Relaxed structures from a DFT study of these cases:
- an O vacancy with added H and F near the interface of amorphous SiO2 on amorphous InGaZnO4 (model 2)
- an O vacancy near the interface of amorphous SiO2 on amorphous InGaZnO4 (model 2)

They can include metastable forms and reference structures, such as a clean host or a free molecule. Learned potentials proposed many of the starting structures, and made any amorphous part.

A periodic cell (FGa20HIn20O149Si35Zn20), relaxed in r2SCAN:
246
Lattice="11 0 0 0 11 0 0 0 26.7144" pbc="T T T"
In 8.367 5.803 0.099
In 0.001 9.039 0.112
Zn 9.018 1.174 0.242
O 6.981 1.469 0.151
O 3.533 9.075 0.182
O 7.236 3.966 0.545
Zn 10.704 3.548 0.625
O 6.663 6.919 0.754
O 6.788 9.507 0.936
Zn 5.91 0.213 1.032
O 9.735 10.56 0.998
Ga 2.545 10.54 1.126
Zn 2.675 7.583 1.271
O 9.734 7.83 1.34
Zn 2.338 2.558 1.732
O 3.942 6.232 1.693
O 4.227 0.073 1.811
O 9.532 2.424 1.8
O 1.446 9.194 1.834
O 1.006 4.087 2.025
O 9.058 5.337 2.094
O 1.614 0.859 2.175
In 8.479 9.236 2.285
Zn 10.691 6.552 2.374
Zn 10.552 0.732 2.454
In 7.875 3.437 2.588
In 5.697 6.655 2.606
O 1.474 6.838 2.948
O 3.518 3.324 2.972
In 2.812 5.239 3.184
O 6.584 1.981 3.338
O 7.45 7.634 3.458
Ga 4.557 10.25 3.462
O 8.923 10.825 3.542
O 6.732 5.056 3.635
Ga 1.619 8.587 3.649
O 3.53 8.74 3.701
In 0.036 3.6 3.791
Ga 8.47 5.983 3.838
O 6.356 10.18 3.756
Zn 4.801 2.377 4.008
Zn 1.905 0.829 4.272
O 0.142 1.633 4.257
Ga 7.342 0.665 4.433
O 9.125 4.07 4.399
O 4.415 6.24 4.416
O 10.046 6.737 4.429
O 3.851 0.61 4.489
O 0.905 10.01 4.62
Zn 10.069 0.083 5.15
O 1.521 4.633 5.069
Zn 6.873 8.673 5.11
Ga 5.71 5.122 5.319
Ga 3.706 7.7 5.453
O 1.783 7.767 5.542
O 8.621 1.343 5.641
O 4.553 3.622 5.589
O 5.022 8.993 5.961
Ga 2.747 3.602 6.11
In 0.231 6.32 6.109
O 6.637 6.713 6.1
O 8.3 9.562 6.088
O 6.171 0.943 6.207
O 2.344 1.784 6.249
In 9.027 3.239 6.405
O 7.027 4.205 6.386
In 4.299 0.047 6.495
Ga 1.072 9.466 6.458
O 10.961 10.95 6.93
O 3.972 6.652 7.021
O 9.539 5.296 7.11
Zn 6.138 2.665 7.233
O 2.679 9.864 7.245
Zn 7.857 0.373 7.277
Ga 7.723 5.774 7.293
Ga 0.878 1.463 7.384
O 10.883 3.002 7.397
O 10.852 8.298 7.423
Zn 5.571 7.719 7.477
Ga 9.034 8.818 7.563
O 2.779 4.09 7.874
O 8.028 2.252 8.107
O 1.062 6.082 8.157
Ga 2.957 5.927 8.339
O 8.172 7.386 8.333
O 4.43 0.575 8.56
Zn 0.041 4.468 8.66
Zn 3.337 2.478 8.832
O 8.36 10.104 8.773
O 1.678 1.389 9.042
O 5.378 3.031 8.962
O 7.17 5.217 9.035
O 5.407 8.694 9.046
In 3.535 9.678 9.146
Ga 0.653 7.79 9.198
O 2.564 7.726 9.542
Ga 8.602 2.664 9.78
O 4.131 5.714 9.791
Ga 8.702 6.135 9.773
Ga 5.627 4.617 9.864
O 0.496 9.538 10.013
Zn 9.834 10.545 9.996
O 9.967 1.478 10.125
O 9.489 4.351 10.096
O 10.308 7.039 10.182
In 7.039 8.902 10.27
In 5.258 1.286 10.399
Ga 0.705 1.957 10.467
O 1.077 3.785 10.731
O 3.68 2.592 10.817
O 7.339 2.088 11.043
O 3.506 10.566 11.031
Ga 3.698 7.059 11.113
O 7.88 7.078 11.147
O 6.093 10.569 11.299
O 8.74 9.696 11.498
Ga 2.76 3.905 11.605
O 5.845 4.714 11.698
In 1.584 10.067 11.708
Zn 10.619 4.643 11.805
O 5.312 7.826 11.843
O 0.917 1.045 12.029
O 2.977 5.668 12.216
In 9.673 7.896 12.2
O 2.736 8.253 12.28
In 7.639 0.357 12.399
Zn 6.833 3.326 12.566
O 10.825 6.258 12.749
In 6.687 6.36 12.727
In 4.429 9.625 12.729
Zn 1.474 7.033 13.174
O 0.327 9.004 13.285
O 6.133 1.788 13.417
O 10.32 3.286 13.355
O 2.608 3.389 13.376
O 8.057 4.621 13.368
In 0.999 2.03 13.816
O 8.2 7.496 13.791
O 2.426 10.511 13.763
O 8.92 0.637 13.876
In 3.461 5.049 14.237
O 5.596 10.445 14.21
Si 9.208 3.991 14.33
O 5.293 6.169 14.382
Si 1.147 9.832 14.457
Si 5.61 0.978 14.733
O 0.152 0.028 14.966
O 2.194 6.491 15.075
Si 9.515 10.902 15.148
O 4.157 1.504 15.249
F 9.993 5.045 15.197
Si 8.229 7.991 15.328
O 8.48 3.037 15.41
O 9.031 9.385 15.351
O 4.078 8.181 15.642
O 1.631 2.446 15.671
Si 5.343 7.168 15.693
O 1.494 8.916 15.732
O 6.663 8.057 15.785
O 6.633 1.234 15.979
Si 3.146 2.395 16.12
O 3.87 3.963 16.137
Si 2.553 7.751 16.054
Si 8.048 1.873 16.445
O 8.94 7.042 16.411
O 9.172 0.716 16.493
O 5.169 6.144 16.938
Si 4.661 4.689 17.419
O 2.538 7.53 17.643
O 3.116 1.988 17.67
O 5.873 3.775 17.895
Si 8.794 6.54 17.939
O 8.022 2.435 17.957
O 8.12 5.075 17.985
O 0.724 0.854 18.485
Si 7.365 3.775 18.548
O 3.641 4.858 18.635
O 10.275 6.443 18.581
H 7.955 7.479 18.698
Si 2.013 1.832 18.832
Si 2.64 7.958 19.203
O 1.429 3.255 19.334
O 3.017 9.51 19.441
O 9.895 9.812 19.436
Si 10.866 0.121 19.665
O 1.249 7.567 19.895
O 2.921 1.129 19.982
Si 10.924 6.677 20.038
O 3.765 7.093 19.958
Si 3.879 5.497 20.115
O 7.361 3.733 20.164
O 9.936 1.22 20.437
Si 2.598 10.646 20.533
O 5.361 5.271 20.641
Si 1.359 4.054 20.743
O 0.23 5.221 20.695
O 1.003 10.569 20.691
O 9.919 7.588 20.927
Si 9.39 9.107 20.855
O 2.771 4.799 21.054
O 7.787 9.14 21.144
Si 6.511 4.421 21.367
Si 9.401 0.744 21.904
O 1.112 2.917 21.865
O 7.781 0.647 22.03
O 9.888 10.165 22.027
O 3.257 10.485 21.967
O 7.393 5.427 22.243
O 5.79 3.292 22.263
O 5.697 9.928 22.436
Si 7.282 10.11 22.371
O 10.036 1.727 23.006
Si 4.403 10.644 23.067
Si 0.51 2.364 23.247
O 4.83 1.151 23.428
O 9.647 5.06 23.439
O 8.704 7.445 23.42
Si 8.245 5.887 23.541
Si 5.266 2.679 23.641
O 7.884 9.826 23.858
O 1.381 1.26 24.069
O 3.92 3.416 24.217
O 0.54 3.575 24.297
O 0.948 6.091 24.313
O 3.85 9.951 24.405
Si 10.796 4.973 24.543
Si 8.862 8.673 24.462
O 6.438 2.858 24.758
O 3.241 7.375 24.844
O 7.528 5.607 24.931
O 10.33 9.104 24.886
Si 2.067 6.421 25.433
Si 4.003 8.699 25.404
O 5.593 8.39 25.462
Si 1.202 1.294 25.694
Si 3.448 3.562 25.754
O 8.159 8.166 25.863
O 2.739 4.996 25.959
O 10.231 4.974 26.083
O 10.778 1.866 26.212
O 2.375 2.392 26.293
O 1.532 10.834 26.29
Si 6.36 2.931 26.38
O 1.313 7.187 26.636
Si 6.719 8.278 26.585
O 4.756 3.205 26.689

A periodic cell (FGa20HIn20O149Si35Zn20, charge +2), relaxed in r2SCAN:
246
Lattice="11 0 0 0 11 0 0 0 26.7144" pbc="T T T"
In 8.425 5.851 0.126
In 0.016 9.043 0.091
Zn 9.043 1.178 0.237
O 7.01 1.499 0.168
O 3.55 9.068 0.195
O 7.265 3.999 0.549
Zn 10.736 3.55 0.599
O 6.711 6.948 0.767
O 6.777 9.524 0.938
Zn 5.906 0.232 0.993
O 9.745 10.555 0.996
Ga 2.555 10.539 1.111
Zn 2.681 7.577 1.26
O 9.729 7.8 1.293
Zn 2.364 2.558 1.707
O 3.949 6.229 1.703
O 4.232 0.092 1.797
O 9.575 2.438 1.824
O 1.446 9.197 1.826
O 1.032 4.094 2.007
O 9.085 5.335 2.12
O 1.616 0.864 2.163
In 8.484 9.221 2.253
Zn 10.569 0.715 2.438
Zn 10.702 6.56 2.367
In 7.884 3.445 2.57
In 5.708 6.658 2.595
O 3.494 3.307 3.011
O 1.475 6.839 2.957
In 2.807 5.232 3.175
O 6.595 1.989 3.329
Ga 4.549 10.254 3.438
O 7.452 7.638 3.464
O 8.931 10.794 3.538
O 6.736 5.061 3.639
Ga 1.623 8.592 3.635
In 0.015 3.574 3.731
O 3.529 8.743 3.709
Ga 8.476 5.99 3.841
O 6.34 10.177 3.771
Zn 4.814 2.369 3.997
Zn 1.906 0.82 4.231
O 0.152 1.627 4.276
Ga 7.357 0.65 4.381
O 9.132 4.075 4.407
O 4.408 6.231 4.439
O 10.036 6.763 4.443
O 3.836 0.612 4.473
O 0.904 10.002 4.625
Zn 10.079 0.093 5.136
O 1.503 4.609 5.072
Zn 6.85 8.676 5.1
Ga 5.716 5.116 5.308
Ga 3.694 7.689 5.459
O 8.597 1.322 5.619
O 4.566 3.604 5.609
O 1.777 7.757 5.553
O 4.998 8.985 5.979
Ga 2.742 3.569 6.082
In 0.247 6.291 6.071
O 6.635 6.717 6.119
O 8.242 9.568 6.131
O 6.128 0.943 6.224
O 2.353 1.752 6.308
In 9.001 3.218 6.374
O 7.029 4.214 6.4
In 4.256 0.045 6.472
Ga 1.061 9.449 6.452
O 10.934 10.925 6.943
O 9.536 5.293 7.13
O 3.94 6.669 7.079
Zn 7.807 0.361 7.235
Zn 6.085 2.675 7.185
Ga 7.717 5.779 7.302
O 2.652 9.852 7.264
Ga 0.844 1.45 7.391
O 10.828 2.971 7.412
O 10.846 8.274 7.433
Zn 5.564 7.716 7.466
Ga 9.047 8.818 7.552
O 2.751 4.051 7.855
O 8.018 2.228 8.095
O 1.047 6.065 8.193
Ga 2.932 5.849 8.334
O 8.214 7.387 8.37
O 4.366 0.554 8.562
Zn 10.898 4.498 8.592
Zn 3.267 2.433 8.81
O 8.373 10.108 8.795
O 5.342 3.036 8.928
O 5.421 8.678 9.049
O 1.571 1.407 9.091
O 7.107 5.268 9.057
In 3.55 9.631 9.126
Ga 0.615 7.742 9.185
O 2.515 7.754 9.637
Ga 8.566 2.673 9.756
Ga 5.567 4.61 9.83
Ga 8.684 6.119 9.79
O 4.011 5.639 9.88
O 0.398 9.472 10.017
Zn 9.847 10.596 9.969
O 9.452 4.345 10.096
In 7.088 8.975 10.184
In 5.238 1.256 10.327
O 9.876 1.497 10.334
O 10.33 6.966 10.269
Ga 0.656 1.964 10.557
O 3.658 2.57 10.783
O 7.225 2.028 10.941
O 1.006 3.739 11.024
O 3.486 10.5 11.043
Ga 3.537 7.054 11.148
O 7.858 7.147 11.132
O 6.089 10.545 11.328
Ga 2.776 3.88 11.634
O 8.77 9.75 11.585
In 1.556 9.969 11.644
O 5.884 4.728 11.707
O 5.153 7.846 11.818
O 0.954 0.928 12.031
Zn 10.466 4.5 12.08
In 9.718 7.88 12.144
In 7.706 0.414 12.31
O 2.921 5.639 12.322
O 2.641 8.227 12.416
Zn 6.753 3.266 12.475
In 6.509 6.5 12.579
In 4.441 9.66 12.726
O 8.606 3.589 12.933
O 10.698 6.204 12.991
Zn 1.451 6.868 13.225
O 0.267 9.039 13.271
O 3.046 3.237 13.369
O 6.333 1.705 13.51
O 8.14 7.399 13.725
In 1.591 1.751 13.803
O 10.885 3.032 13.791
O 2.415 10.571 13.833
O 9.085 0.979 13.959
Si 9.352 2.733 14.069
In 3.567 4.96 14.3
O 5.678 10.364 14.255
O 5.414 6.12 14.402
Si 1.155 9.757 14.443
Si 5.751 0.889 14.805
O 8.887 9.497 15.124
O 0.186 10.907 15.081
O 2.274 6.349 15.173
Si 8.165 8.071 15.155
Si 9.593 10.958 15.204
O 4.323 1.42 15.345
O 8.691 2.984 15.539
H 9.804 6.478 15.636
O 4.147 8.118 15.614
O 1.524 8.76 15.643
O 1.859 2.345 15.709
Si 5.403 7.108 15.719
O 6.755 7.979 15.885
O 6.773 1.171 16.056
Si 2.631 7.672 16.065
Si 3.336 2.327 16.239
O 4.038 3.898 16.2
O 9.147 6.973 16.164
O 9.232 0.641 16.598
Si 8.144 1.847 16.589
O 5.247 6.116 16.973
Si 4.743 4.67 17.491
O 2.624 7.573 17.66
O 3.282 1.96 17.791
O 8.204 5.12 17.936
Si 8.946 6.509 17.858
O 5.982 3.797 17.984
O 8.133 2.473 18.061
F 8.046 7.7 18.317
O 0.824 0.846 18.494
O 10.401 6.514 18.463
Si 7.463 3.821 18.625
O 3.687 4.864 18.66
Si 2.101 1.821 18.891
Si 2.72 7.995 19.23
O 1.499 3.259 19.325
O 9.937 9.824 19.387
O 3.101 9.537 19.48
Si 10.93 0.113 19.658
O 1.302 7.607 19.882
Si 10.991 6.711 20.003
O 3.817 7.101 19.981
O 2.949 1.141 20.092
Si 3.911 5.506 20.149
O 7.512 3.88 20.22
O 10.001 1.223 20.41
O 0.248 5.231 20.594
O 5.397 5.255 20.637
Si 2.636 10.64 20.598
Si 1.383 4.063 20.731
O 1.04 10.524 20.687
O 9.897 7.577 20.807
Si 9.392 9.12 20.799
O 2.778 4.83 21.068
O 7.795 9.148 21.091
Si 6.567 4.485 21.42
O 7.807 0.656 21.948
Si 9.429 0.744 21.867
O 1.098 2.949 21.852
O 9.905 10.156 21.976
O 3.251 10.458 22.043
O 5.879 3.311 22.27
O 7.378 5.539 22.289
Si 7.294 10.128 22.32
O 5.711 9.945 22.397
O 10.051 1.717 22.983
Si 4.445 10.661 23.089
Si 0.513 2.374 23.24
O 4.885 1.175 23.399
O 9.652 5.09 23.432
O 8.772 7.502 23.416
Si 5.32 2.697 23.642
Si 8.278 5.959 23.57
O 7.901 9.872 23.807
O 1.4 1.28 24.054
O 3.966 3.431 24.204
O 0.531 3.583 24.288
O 0.96 6.101 24.293
Si 8.885 8.745 24.449
Si 10.805 4.989 24.535
O 3.932 10.004 24.46
O 6.482 2.884 24.766
O 3.231 7.42 24.816
O 10.347 9.196 24.875
O 7.574 5.687 24.965
Si 2.08 6.44 25.41
Si 4.022 8.71 25.412
O 5.6 8.354 25.464
Si 1.229 1.305 25.681
Si 3.479 3.584 25.738
O 8.174 8.253 25.848
O 2.769 5.021 25.93
O 10.257 4.987 26.082
O 10.803 1.866 26.211
O 2.4 2.413 26.277
O 1.562 10.844 26.274
Si 6.39 2.962 26.387
O 1.323 7.194 26.622
Si 6.736 8.296 26.578
O 4.782 3.231 26.686

A periodic cell (FGa20HIn20O149Si35Zn20), relaxed in r2SCAN:
246
Lattice="11 0 0 0 11 0 0 0 26.7144" pbc="T T T"
In 8.359 5.814 0.107
In 10.999 9.038 0.114
Zn 9.015 1.179 0.241
O 6.981 1.479 0.156
O 3.528 9.079 0.183
Zn 10.698 3.558 0.622
O 7.227 3.975 0.556
O 6.65 6.925 0.759
O 6.781 9.515 0.945
Zn 5.911 0.227 1.042
O 9.731 10.563 0.993
Ga 2.541 10.546 1.118
Zn 2.677 7.587 1.275
O 9.732 7.832 1.346
Zn 2.334 2.562 1.726
O 3.939 6.23 1.694
O 4.223 0.076 1.807
O 9.532 2.429 1.8
O 1.443 9.199 1.832
O 1.004 4.09 2.022
O 9.055 5.34 2.098
O 1.61 0.863 2.168
In 8.475 9.238 2.287
Zn 10.55 0.733 2.45
Zn 10.688 6.553 2.379
In 7.874 3.438 2.592
In 5.692 6.653 2.612
O 1.472 6.84 2.946
O 3.51 3.321 2.974
In 2.808 5.238 3.183
O 6.582 1.977 3.332
O 7.447 7.632 3.459
Ga 4.557 10.247 3.454
O 8.922 10.827 3.54
O 6.731 5.055 3.639
Ga 1.619 8.588 3.646
O 3.532 8.737 3.697
In 0.035 3.597 3.788
Ga 8.468 5.984 3.842
O 6.356 10.178 3.753
Zn 4.799 2.375 4.003
Zn 1.907 0.83 4.265
O 0.142 1.631 4.253
Ga 7.34 0.665 4.433
O 9.125 4.07 4.4
O 4.415 6.236 4.416
O 10.044 6.738 4.432
O 3.853 0.606 4.484
O 0.906 10.01 4.619
Zn 10.071 0.081 5.146
O 1.521 4.631 5.066
Zn 6.873 8.672 5.108
Ga 5.71 5.118 5.323
Ga 3.705 7.698 5.45
O 1.784 7.765 5.538
O 8.624 1.342 5.636
O 4.554 3.618 5.586
O 5.024 8.988 5.959
Ga 2.748 3.596 6.103
In 0.233 6.316 6.107
O 6.642 6.709 6.104
O 8.306 9.553 6.081
O 6.175 0.936 6.2
O 2.346 1.779 6.239
In 9.031 3.238 6.404
O 7.027 4.201 6.388
In 4.301 0.041 6.488
Ga 1.073 9.463 6.455
O 10.963 10.947 6.928
O 3.974 6.647 7.016
O 9.54 5.296 7.112
Zn 6.143 2.655 7.23
O 2.682 9.855 7.239
Zn 7.865 0.369 7.272
Ga 7.723 5.768 7.299
Ga 0.883 1.46 7.375
O 10.891 3.001 7.387
O 10.857 8.293 7.423
Zn 5.572 7.714 7.474
Ga 9.039 8.809 7.556
O 2.778 4.081 7.868
O 8.034 2.25 8.099
O 1.07 6.08 8.151
Ga 2.962 5.917 8.333
O 8.178 7.383 8.345
O 4.441 0.554 8.552
Zn 0.061 4.459 8.656
Zn 3.347 2.473 8.83
O 8.373 10.101 8.762
O 1.689 1.385 9.03
O 5.378 3.012 8.956
O 7.176 5.207 9.041
O 5.415 8.673 9.051
In 3.543 9.662 9.138
Ga 0.668 7.783 9.196
O 2.578 7.717 9.546
Ga 8.611 2.657 9.772
O 4.13 5.697 9.784
Ga 8.722 6.117 9.771
Ga 5.625 4.599 9.854
O 0.526 9.531 10.009
Zn 9.864 10.536 9.969
O 9.977 1.472 10.108
O 9.506 4.339 10.086
O 10.329 7.024 10.184
In 7.066 8.876 10.255
In 5.246 1.245 10.404
Ga 0.714 1.96 10.452
O 1.101 3.787 10.713
O 3.684 2.574 10.817
O 7.342 2.053 11.02
O 3.54 10.565 11.024
Ga 3.722 7.05 11.108
O 7.905 7.058 11.149
O 6.118 10.531 11.303
O 8.777 9.678 11.468
Ga 2.783 3.907 11.6
O 5.804 4.694 11.691
In 1.613 10.068 11.706
Zn 10.647 4.634 11.798
O 5.34 7.792 11.842
O 0.913 1.035 12.004
O 2.991 5.672 12.218
In 9.702 7.885 12.194
O 2.775 8.265 12.284
In 7.683 0.341 12.363
Zn 6.769 3.277 12.534
In 6.717 6.319 12.717
In 4.481 9.609 12.712
O 10.859 6.247 12.757
Zn 1.509 7.038 13.173
O 10.325 3.234 13.295
O 8.023 4.548 13.279
O 0.357 8.983 13.292
O 6.122 1.72 13.382
O 2.627 3.391 13.371
O 2.407 10.564 13.745
In 1.026 2.005 13.795
O 8.235 7.487 13.789
O 8.849 0.462 13.943
In 3.503 5.043 14.233
Si 9.216 3.99 14.256
O 5.578 10.402 14.255
O 5.356 6.132 14.401
Si 1.164 9.836 14.456
Si 5.615 0.949 14.73
H 9.877 5.098 14.903
O 0.139 10.989 14.995
O 2.257 6.503 15.072
O 4.168 1.493 15.25
Si 9.514 10.8 15.216
O 8.544 3.02 15.381
Si 8.334 7.866 15.358
O 9.135 9.257 15.501
O 1.635 2.419 15.654
Si 5.418 7.118 15.724
O 4.179 8.164 15.654
O 1.587 8.931 15.714
O 6.792 7.915 15.886
O 6.643 1.262 15.959
Si 2.64 7.763 16.044
Si 3.146 2.377 16.114
O 3.868 3.945 16.141
O 9.108 6.793 16.282
Si 8.075 1.868 16.419
O 9.152 0.668 16.522
O 5.158 6.109 16.959
F 10.475 4.722 17.11
Si 4.651 4.659 17.433
Si 9.435 5.834 17.525
O 2.58 7.548 17.635
O 3.105 1.986 17.668
O 8.053 2.46 17.926
O 5.877 3.757 17.903
O 8.098 5.116 18.055
O 0.714 0.871 18.501
Si 7.365 3.763 18.555
O 3.637 4.835 18.652
O 10.123 6.69 18.679
Si 2.006 1.846 18.836
Si 2.663 7.973 19.196
O 1.425 3.271 19.335
O 3.024 9.527 19.447
O 9.893 9.838 19.481
Si 10.862 0.148 19.69
O 3.786 7.1 19.948
O 1.268 7.574 19.875
O 2.917 1.149 19.987
Si 3.872 5.504 20.12
Si 10.91 6.751 20.081
O 7.349 3.709 20.169
O 9.934 1.255 20.457
Si 2.601 10.664 20.537
O 0.188 5.246 20.633
Si 1.331 4.089 20.73
O 5.344 5.254 20.66
O 1.007 10.591 20.707
Si 9.417 9.152 20.915
O 2.732 4.849 21.054
O 10.005 7.662 21.06
O 7.812 9.159 21.182
Si 6.504 4.406 21.372
Si 9.386 0.795 21.925
O 1.078 2.969 21.867
O 7.768 0.672 22.05
O 3.268 10.502 21.966
O 9.896 10.229 22.074
O 7.388 5.41 22.249
O 5.788 3.274 22.267
Si 7.286 10.13 22.398
O 5.703 9.933 22.454
O 10.006 1.793 23.022
Si 4.404 10.648 23.076
Si 0.493 2.405 23.253
O 9.649 5.09 23.444
O 8.651 7.455 23.431
O 4.829 1.15 23.458
Si 8.228 5.889 23.549
Si 5.266 2.679 23.652
O 7.887 9.851 23.887
O 1.36 1.284 24.057
O 3.919 3.424 24.218
O 0.541 3.603 24.315
O 0.948 6.114 24.316
O 3.836 9.948 24.405
Si 8.848 8.675 24.475
Si 10.793 5.001 24.552
O 6.438 2.868 24.766
O 3.248 7.374 24.849
O 7.52 5.597 24.941
O 10.327 9.079 24.888
Si 2.068 6.428 25.438
Si 4.001 8.703 25.407
O 5.592 8.403 25.465
Si 1.194 1.303 25.686
Si 3.444 3.567 25.755
O 8.153 8.169 25.88
O 2.734 5 25.961
O 10.227 4.996 26.092
O 10.772 1.875 26.21
O 2.37 2.396 26.288
O 1.527 10.842 26.279
Si 6.357 2.94 26.387
O 1.316 7.193 26.641
Si 6.71 8.287 26.595
O 4.75 3.209 26.693

A periodic cell (FGa20HIn20O149Si35Zn20), relaxed in r2SCAN:
246
Lattice="11 0 0 0 11 0 0 0 26.7144" pbc="T T T"
O 4.729 3.209 0.011
In 8.354 5.811 0.101
In 10.987 9.043 0.098
Zn 9.004 1.187 0.246
O 6.97 1.486 0.171
O 3.521 9.072 0.18
Zn 10.702 3.558 0.624
O 7.211 3.984 0.571
O 6.642 6.921 0.754
O 6.785 9.512 0.928
Zn 5.896 0.209 1.009
O 9.726 10.569 0.985
Ga 2.535 10.538 1.118
Zn 2.67 7.582 1.274
O 9.727 7.843 1.339
Zn 2.333 2.558 1.742
O 3.942 6.232 1.699
O 4.221 0.072 1.802
O 9.534 2.435 1.803
O 1.44 9.196 1.835
O 1.01 4.094 2.02
O 9.062 5.351 2.094
O 1.612 0.856 2.172
In 8.476 9.253 2.28
Zn 10.555 0.74 2.447
Zn 10.697 6.571 2.368
In 7.885 3.454 2.598
In 5.698 6.661 2.612
O 3.491 3.312 3.014
O 1.478 6.844 2.952
In 2.815 5.244 3.187
O 6.598 2.001 3.353
O 7.455 7.645 3.451
Ga 4.574 10.253 3.451
O 8.94 10.839 3.536
O 6.746 5.071 3.643
Ga 1.636 8.595 3.647
O 3.552 8.74 3.694
O 6.377 10.193 3.743
In 0.05 3.608 3.791
Ga 8.484 6.003 3.837
Zn 4.815 2.381 4.014
Zn 1.929 0.843 4.262
O 0.157 1.643 4.253
Ga 7.363 0.679 4.432
O 9.144 4.093 4.403
O 4.428 6.241 4.424
O 10.057 6.758 4.433
O 3.879 0.606 4.49
O 0.932 10.021 4.622
Zn 10.091 0.089 5.142
O 1.534 4.652 5.07
Zn 6.896 8.685 5.101
Ga 5.734 5.133 5.326
Ga 3.728 7.706 5.454
O 1.811 7.776 5.539
O 8.651 1.363 5.633
O 4.584 3.629 5.595
O 5.049 8.999 5.952
Ga 2.772 3.613 6.09
In 0.254 6.336 6.108
O 6.663 6.732 6.103
O 8.338 9.565 6.061
O 6.204 0.946 6.209
O 2.362 1.8 6.203
In 9.054 3.268 6.403
O 7.049 4.225 6.397
In 4.337 0.043 6.495
Ga 1.106 9.483 6.456
O 10.989 10.966 6.926
O 4.006 6.667 7.033
O 9.56 5.336 7.125
Zn 6.169 2.672 7.237
O 2.716 9.86 7.247
Zn 7.905 0.398 7.268
Ga 0.904 1.492 7.341
Ga 7.741 5.797 7.301
O 10.921 3.039 7.376
O 10.891 8.308 7.414
Zn 5.596 7.745 7.478
Ga 9.078 8.824 7.532
O 2.813 4.085 7.859
O 8.058 2.282 8.089
O 1.12 6.109 8.163
Ga 3.007 5.909 8.341
O 8.179 7.432 8.352
O 4.473 0.572 8.566
Zn 0.12 4.477 8.672
O 8.441 10.133 8.737
Zn 3.404 2.479 8.816
O 1.738 1.405 8.979
O 5.433 3.016 8.983
O 7.199 5.244 9.043
O 5.447 8.715 9.052
Ga 0.718 7.802 9.197
In 3.561 9.694 9.158
O 2.634 7.733 9.592
Ga 8.65 2.687 9.754
O 4.137 5.665 9.819
Ga 8.754 6.142 9.77
Ga 5.667 4.611 9.87
Zn 9.975 10.548 9.912
O 10.016 1.492 10.027
O 0.645 9.561 9.982
O 9.532 4.368 10.085
O 10.332 7.097 10.149
In 7.159 8.896 10.183
In 5.264 1.251 10.449
Ga 0.751 1.985 10.383
O 1.129 3.818 10.649
O 3.7 2.595 10.81
O 7.415 2.081 11.033
Ga 3.726 7.071 11.126
O 3.606 10.601 11.059
O 7.932 7.079 11.157
O 6.214 10.528 11.285
O 8.878 9.705 11.417
Ga 2.805 3.958 11.556
O 5.889 4.697 11.704
In 1.667 10.086 11.748
Zn 10.681 4.603 11.804
O 5.367 7.76 11.824
O 0.909 1.028 11.9
O 2.986 5.713 12.221
In 9.719 7.891 12.199
In 7.818 0.374 12.287
O 2.829 8.337 12.362
Zn 6.816 3.278 12.578
In 6.746 6.325 12.737
O 10.909 6.257 12.673
In 4.633 9.589 12.651
O 10.324 3.066 13.171
Zn 1.511 7.088 13.205
O 6.102 1.694 13.315
O 2.622 3.418 13.318
O 0.349 8.983 13.306
O 8.096 4.505 13.387
In 1.158 1.901 13.732
O 8.254 7.463 13.802
O 2.171 10.796 13.817
O 8.549 0.158 14.095
Si 9.307 3.803 14.218
In 3.457 5.056 14.239
O 5.443 10.426 14.307
O 5.329 6.125 14.392
Si 1.037 9.889 14.509
Si 5.561 0.987 14.689
F 10.239 4.858 14.929
O 2.219 6.528 15.078
O 10.949 10.943 15.089
O 4.115 1.578 15.178
Si 9.361 10.644 15.349
O 8.689 2.856 15.37
Si 8.308 7.75 15.401
O 1.59 2.474 15.609
Si 5.386 7.109 15.72
O 4.155 8.159 15.663
O 1.591 8.977 15.708
O 9.18 9.074 15.672
O 6.75 7.92 15.847
O 6.552 1.376 15.929
Si 2.614 7.788 16.05
Si 3.096 2.413 16.091
O 3.811 3.978 16.15
O 8.927 6.572 16.29
Si 8.021 1.822 16.437
O 8.944 0.513 16.638
O 5.145 6.104 16.962
H 10.222 4.553 17.227
Si 4.615 4.666 17.443
O 3.052 1.981 17.634
Si 9.372 5.687 17.565
O 2.547 7.567 17.64
O 8.021 2.493 17.906
O 5.818 3.737 17.915
O 8.012 5.138 18.265
O 0.671 0.876 18.486
Si 7.29 3.739 18.606
O 10.171 6.644 18.588
O 3.599 4.851 18.659
Si 1.968 1.846 18.816
Si 2.632 7.975 19.206
O 1.391 3.271 19.321
O 3.002 9.526 19.462
O 9.862 9.837 19.456
Si 10.826 0.146 19.678
O 1.236 7.579 19.885
O 2.888 1.153 19.96
Si 10.878 6.736 20.029
O 3.753 7.1 19.961
Si 3.84 5.504 20.132
O 7.239 3.58 20.212
O 9.898 1.246 20.454
Si 2.572 10.677 20.532
O 0.157 5.24 20.617
Si 1.298 4.084 20.723
O 5.311 5.243 20.674
O 0.977 10.601 20.694
Si 9.369 9.136 20.875
O 9.927 7.632 20.981
O 2.698 4.841 21.058
O 7.765 9.16 21.157
Si 6.445 4.361 21.395
Si 9.366 0.771 21.922
O 1.047 2.957 21.856
O 9.862 10.197 22.047
O 3.237 10.549 21.966
O 7.747 0.662 22.059
O 5.7 3.259 22.299
O 7.366 5.349 22.253
O 5.669 9.94 22.447
Si 7.255 10.12 22.387
O 10.002 1.754 23.025
Si 4.371 10.642 23.084
Si 0.481 2.386 23.248
O 9.639 5.071 23.438
O 8.631 7.428 23.408
O 4.801 1.126 23.532
Si 8.212 5.859 23.539
Si 5.22 2.664 23.693
O 7.861 9.819 23.87
O 1.356 1.276 24.063
O 3.877 3.413 24.253
O 0.528 3.587 24.31
O 0.938 6.097 24.322
O 3.789 9.9 24.382
Si 10.782 4.984 24.548
Si 8.833 8.649 24.452
O 6.404 2.875 24.789
O 7.513 5.578 24.938
O 3.248 7.333 24.872
O 10.309 9.059 24.869
Si 3.988 8.679 25.404
Si 2.049 6.41 25.454
O 5.584 8.404 25.458
Si 1.179 1.293 25.69
Si 3.417 3.557 25.79
O 8.145 8.143 25.863
O 2.695 4.983 26.002
O 10.217 4.984 26.088
O 10.76 1.871 26.21
O 2.353 2.376 26.312
O 1.508 10.829 26.282
Si 6.337 2.947 26.41
O 1.298 7.193 26.647
Si 6.706 8.278 26.584
